Relaxed surfaces of BaSr2SiO5 (I4/mcm)

Miller indices refer to the conventional cell with roughly a = 7.0 Å, c = 11.0 Å. A slab's termination, or an adsorbate's site, needn't be the most stable one. Unless it was free, the lattice is the bulk crystal's, which may come from another functional.

A (101) slab (8 Ba, 40 O, 8 Si and 16 Sr atoms), relaxed in r2SCAN:
72
Lattice="7.3742 0 0 -0.7328 12.3203 0 0 0 27.5887" pbc="T T F"
O 3.41 10.214 8.265
O 0.646 1.242 8.398
O 4.275 7.115 8.399
Ba 5.524 9.401 8.757
Sr 2.015 8.548 8.901
O 4.513 4.448 9.048
Sr 5.787 2.273 9.058
O 0.417 10.867 9.132
Si 0.462 0 9.434
Si 3.81 5.918 9.364
Ba 2.154 3.008 9.489
O 2.152 5.824 9.45
O 5.482 12.192 9.708
Sr 2.881 11.761 9.84
Sr 6.873 5.873 9.854
O -0.045 7.966 10.635
O 4.06 1.836 10.692
O 1.203 0.426 10.853
O 7.078 3.287 10.859
O 4.424 6.251 10.874
O 2.842 9.252 11.151
Sr 0.385 10.202 11.809
Sr 4.557 4.053 11.986
O 2.034 3.929 12.092
O 5.283 10.087 12.121
Si 0.407 3.83 12.249
Ba 6.122 0.616 12.344
Ba 2.09 6.869 12.31
O 7.057 5.286 12.44
Si 3.678 9.931 12.38
O 2.964 11.397 12.557
Sr 5.673 7.447 12.653
Sr 2.404 1.183 12.755
O 0.212 2.852 13.541
O 3.612 9.001 13.733
O 4.079 5.751 13.81
O -0.025 11.939 13.778
O 0.442 8.69 13.855
O 4.575 2.518 14.047
Sr 2.383 4.187 14.834
Sr 5.755 10.244 14.936
O 1.089 6.293 15.032
O 5.103 0.084 15.148
Ba 6.038 4.754 15.245
Si 0.376 7.759 15.209
Si 4.379 1.54 15.34
Ba 1.964 10.821 15.279
O 2.752 1.441 15.497
O 6.145 7.604 15.467
Sr 0.23 1.317 15.603
Sr 3.668 7.488 15.78
O 1.211 8.439 16.438
O 5.083 2.083 16.73
O 3.583 4.944 16.736
O -0.37 11.44 16.715
O 0.726 3.534 16.897
O 4.099 9.724 16.954
Sr 1.173 5.93 17.749
Sr 4.555 11.818 17.734
O 5.946 5.498 17.88
Ba 2.632 2.362 18.1
O 1.902 11.867 18.139
Si 4.325 5.37 18.155
Si 0.244 11.772 18.225
O 0.273 0.922 18.541
Sr 6.374 3.097 18.53
O 3.636 6.824 18.457
Sr 2.039 9.142 18.688
Ba 5.904 8.289 18.831
O 4.14 4.128 19.191
O -0.222 10.575 19.19
O 0.644 7.476 19.324

A (101) slab (4 Ba, 20 O, 4 Si and 8 Sr atoms), relaxed in r2SCAN with the first 15 atoms held:
36
Lattice="6.9982 0 0 -3.4991 6.4911 0 0 0 27.4279" pbc="T T F"
Sr 1.287 2.025 11.931
O -0.906 6.368 12.107
Si 0 5.021 12.321
Ba 3.499 5.021 12.321
O -0.906 3.674 12.535
Sr 4.786 1.526 12.71
O 0.906 5.391 13.634
O 0 0.833 13.794
O 2.593 2.765 13.955
Sr 2.212 0.139 14.879
O 4.405 4.482 15.054
Ba 0 3.135 15.268
Si 3.499 3.135 15.268
O 4.405 1.788 15.482
Sr 2.212 6.131 15.657
O -0.067 4.554 8.275
O 5.592 0.792 8.538
Sr 2.04 3.939 8.976
Ba 3.185 0.213 9.202
O 0.975 1.701 9.363
Si -0.16 0.511 9.516
Sr -1.437 3.189 9.541
O 3.986 5.498 9.498
O 3.513 2.688 10.878
O 6.291 0.8 11.055
O 1.002 4.659 11.11
O 2.676 3.503 16.687
O 0.809 0.744 16.844
O -0.022 5.49 17.084
Sr -2.225 4.83 17.656
O -0.844 2.588 18.035
Ba 3.672 1.272 18.167
Si 0.096 1.232 18.263
Sr 1.24 4.141 18.634
O 2.672 6.387 18.607
O 1.318 1.693 19.232

A (112) slab (6 Ba, 30 O, 6 Si and 12 Sr atoms), relaxed in r2SCAN:
54
Lattice="7.3742 0 0 0 9.8969 0 0 0 26.8065" pbc="T T F"
Sr 2.692 5.702 8.234
O 4.718 7.4 8.242
Ba 5.702 9.886 8.185
O 3.586 1.232 9.16
O 3.581 3.819 9.166
Sr 1.192 2.427 9.309
O 6.007 2.434 9.302
O 0.874 5.042 9.575
O 0.391 9.853 9.591
Si 4.417 2.53 9.697
Si 4.458 7.436 9.842
O 2.836 7.305 10.081
Sr 0.285 7.404 10.272
O 5.073 8.801 10.508
O 5.23 6.264 10.666
O 4.456 2.543 11.349
Sr 6.44 4.334 11.387
Ba 2.756 9.871 11.458
Sr 6.411 0.676 11.645
Ba 2.81 4.954 11.692
O 1.246 2.46 11.758
O 0.379 6.14 12.699
O 0.358 8.699 12.695
Sr 5.221 7.423 12.975
O 2.719 7.447 13.18
O 4.786 0 13.403
Si 1.092 2.468 13.4
O 4.786 4.948 13.403
Si 1.106 7.428 13.407
O 6.854 2.45 13.626
Sr 4.351 2.473 13.832
O 1.841 1.197 14.112
O 1.819 3.757 14.108
O 0.953 7.437 15.049
Ba 6.763 4.943 15.114
Sr 3.162 9.221 15.162
Ba 6.817 0.026 15.349
Sr 3.133 5.563 15.419
O 5.117 7.354 15.457
O 4.343 3.633 16.14
O 4.5 1.096 16.299
Sr 1.913 2.493 16.535
O 6.737 2.591 16.725
Si 5.115 2.46 16.964
Si 5.156 7.366 17.11
O 1.807 0.044 17.215
O 1.324 4.855 17.232
Sr 1.006 7.47 17.498
O 3.566 7.463 17.504
O 5.991 6.078 17.64
O 5.987 8.665 17.646
Ba 3.871 0.011 18.622
O 4.855 2.497 18.564
Sr 6.881 4.195 18.572

A (100) slab (6 Ba, 30 O, 6 Si and 12 Sr atoms), relaxed in r2SCAN:
54
Lattice="6.9982 0 0 0 10.9346 0 0 0 25.3729" pbc="T T F"
Sr 2.495 0 8.197
Sr 4.504 5.467 8.197
O 4.517 1.802 8.368
O 2.481 3.665 8.368
O 2.481 7.269 8.368
O 4.517 9.133 8.368
O 0.349 0 9.17
Ba 0 2.734 9.188
Si 3.499 2.734 9.227
O 6.65 5.467 9.17
Ba 0 8.201 9.188
Si 3.499 8.201 9.227
O 2.685 1.637 10.14
O 4.313 3.83 10.14
O 4.313 7.104 10.14
O 2.685 9.297 10.14
Sr 4.958 0 10.358
Sr 2.04 5.467 10.358
Sr 1.378 0 11.479
Sr 5.62 5.467 11.479
O 6.106 1.726 11.755
O 0.892 3.741 11.755
O 0.892 7.194 11.755
O 6.106 9.208 11.755
O 3.499 0 12.686
Si 0 2.734 12.686
Ba 3.499 2.734 12.686
O 3.499 5.467 12.686
Si 0 8.201 12.686
Ba 3.499 8.201 12.686
O 0.892 1.726 13.618
O 6.106 3.741 13.618
O 6.106 7.194 13.618
O 0.892 9.208 13.618
Sr 5.62 0 13.894
Sr 1.378 5.467 13.894
Sr 2.04 0 15.015
Sr 4.958 5.467 15.015
O 4.313 1.637 15.233
O 2.685 3.83 15.233
O 2.685 7.104 15.233
O 4.313 9.297 15.233
Si 3.499 2.734 16.146
Si 3.499 8.201 16.146
O 6.65 0 16.203
Ba 0 2.734 16.185
O 0.349 5.467 16.203
Ba 0 8.201 16.185
O 2.481 1.802 17.004
O 4.517 3.665 17.004
O 4.517 7.269 17.004
O 2.481 9.133 17.004
Sr 4.504 0 17.176
Sr 2.495 5.467 17.176

A (111) slab (10 Ba, 50 O, 10 Si and 20 Sr atoms), relaxed in r2SCAN with the first 40 atoms held:
90
Lattice="9.8969 0 0 -4.9485 12.0022 0 0 0 28.5656" pbc="T T F"
O 0 4.981 12.029
O 4.948 4.981 12.029
Sr 0.654 10.982 12.029
Sr 4.295 10.982 12.029
O 2.474 2.927 12.408
O 2.474 8.892 12.489
Sr 7.423 4.711 12.624
O 1.193 0.542 12.735
O 3.756 0.542 12.735
Si 2.474 1.47 13.156
Si 7.423 1.47 13.156
Ba 0 7.471 13.156
Ba 4.948 7.471 13.156
O 6.141 2.399 13.576
O 8.704 2.399 13.576
Sr -2.474 10.231 13.687
O 2.474 6.051 13.822
O 7.423 0.013 13.903
Sr 0.654 3.961 14.283
Sr 4.295 3.961 14.283
O 0 9.962 14.283
O 4.948 9.962 14.283
O 2.474 1.871 14.744
O -2.474 7.908 14.662
Sr 2.474 9.692 14.878
O -1.193 5.523 14.99
O 6.141 5.523 14.99
Ba 0 0.45 15.41
Ba 4.948 0.45 15.41
Si -2.474 6.451 15.41
Si 2.474 6.451 15.41
O 1.193 7.38 15.83
O 3.756 7.38 15.83
Sr 7.423 3.21 15.941
O -2.474 11.032 16.076
O 2.474 4.994 16.157
O 0 2.941 16.537
O 4.948 2.941 16.537
Sr -0.654 8.942 16.537
Sr 5.602 8.942 16.537
O 6.866 5.053 8.098
O 6.993 2.291 8.578
O -0.662 3.887 8.734
Si 7.596 3.785 8.774
Ba -0.01 9.568 8.882
Sr 7.786 0.142 9.104
O -2.253 8.274 9.363
Sr 5.74 6.234 9.814
O -0.212 11.793 9.763
O 0.073 0.173 9.937
Sr -0.745 6.019 9.864
O 2.371 9.876 10.088
O 7.297 4.102 10.412
O 1.121 7.547 10.515
Sr -2.635 11.619 10.462
O 3.719 7.44 10.619
Ba 5.246 2.386 10.716
Ba -0.131 2.524 10.905
Si 2.464 8.438 10.886
Si -2.419 8.551 10.955
O -3.683 9.459 11.438
Sr 2.514 5.333 11.544
O -1.136 9.435 11.454
O 7.407 1.053 11.56
O -2.472 7.053 11.624
O 7.42 0.869 16.942
Sr 2.434 2.589 17.021
O -2.459 6.869 17.006
O 1.136 10.489 17.112
O 3.683 10.465 17.128
Si 2.419 11.373 17.61
Ba 5.079 5.398 17.661
Si -2.464 11.486 17.68
Ba -0.297 5.535 17.849
O 1.23 0.481 17.946
O 3.828 0.374 18.051
Sr 2.635 8.305 18.104
O 7.549 3.82 18.153
O -2.371 10.048 18.477
O 4.876 7.749 18.629
Sr 5.694 1.902 18.702
Sr 9.106 1.688 18.751
O 0.212 8.131 18.803
O 2.253 11.65 19.202
Sr -2.837 7.78 19.461
Ba 0.01 10.356 19.684
O 5.611 4.035 19.832
Si 7.25 4.137 19.792
O -2.045 5.63 19.987
O 7.979 2.868 20.468

A (301) slab (10 Ba, 50 O, 10 Si and 20 Sr atoms), relaxed in r2SCAN with the first 35 atoms held:
90
Lattice="6.9982 0 0 -3.4991 16.771 0 0 0 28.2643" pbc="T T F"
O 2.593 1.488 11.954
Sr 1.287 16.502 11.969
O 4.405 3.481 12.379
Ba 0 8.02 12.421
Si 3.499 8.02 12.421
O -2.593 12.56 12.463
O 2.593 14.553 12.888
Sr -2.212 16.31 12.873
O 0 10.694 12.991
Sr 2.212 5.078 13.11
O 4.405 6.835 13.095
O 2.593 8.828 13.52
O 6.092 1.136 13.603
Ba 0 13.367 13.562
Si 3.499 13.367 13.562
O 0.906 3.129 14.029
Sr 5.711 4.886 14.014
O 0 16.041 14.132
O 2.593 12.182 14.235
Sr 4.786 10.425 14.25
Si 0 1.943 14.702
Ba 3.499 1.943 14.702
O 0.906 6.483 14.744
O -2.593 14.175 14.661
O -0.906 8.476 15.169
Sr 1.287 10.232 15.154
O 3.499 4.617 15.273
O 0.906 0.758 15.376
Sr 2.212 15.772 15.391
O 6.092 2.751 15.801
Si 0 7.29 15.843
Ba 3.499 7.29 15.843
O -0.906 11.83 15.885
O 0.906 13.823 16.31
Sr -1.287 15.579 16.295
O -0.795 9.68 8.163
O 1.364 7.888 8.322
Sr 0.876 11.553 8.562
Si 0.074 8.605 9.018
Ba 3.673 9.006 8.954
O -1.054 13.269 9.174
O 3.091 11.327 9.47
O 0.969 15.136 9.458
O -0.867 7.379 9.639
Sr 2.532 0.167 9.666
Sr 1.245 5.864 9.768
Ba 3.453 14.089 10.143
O 4.446 1.864 10.225
O 0.649 9.576 10.246
Si -0.019 14.054 10.156
O 2.588 3.872 10.557
O -3.133 16.747 10.599
Sr 4.778 5.636 10.812
O 0.828 12.815 10.83
Sr -1.335 11.173 10.917
Si 3.504 2.684 11.262
O 2.637 7.159 11.286
O -0.818 14.967 11.268
Ba -0.034 2.479 11.383
O -0.075 5.225 11.63
O 4.384 9.173 11.668
Sr 2.136 10.942 11.817
O 3.544 10.072 16.352
O -0.93 6.11 16.453
Sr 1.355 4.401 16.559
O 0.97 8.134 16.832
O 4.301 0.337 16.87
Si 0.028 12.602 16.999
Ba 3.543 12.705 16.998
O 2.673 2.447 17.398
O 1.067 11.489 17.572
O 3.146 15.301 17.569
Sr 5.045 4.193 17.688
Sr -1.322 9.581 17.688
O 2.866 5.591 17.933
Si 3.524 1.212 18.046
O -0.913 13.414 18.042
Ba 0.058 1.203 18.163
O 4.148 7.843 18.558
Sr 0.982 15.11 18.588
O 2.547 0.07 18.679
O 0.328 3.774 18.702
Sr 1.98 9.321 18.738
O 4.572 1.893 19.071
Si 3.385 6.537 19.184
O -0.145 9.152 19.599
Sr 2.421 3.781 19.689
O 4.361 5.468 19.947
O 2.123 7.005 20.069
Ba -0.404 6.909 20.189
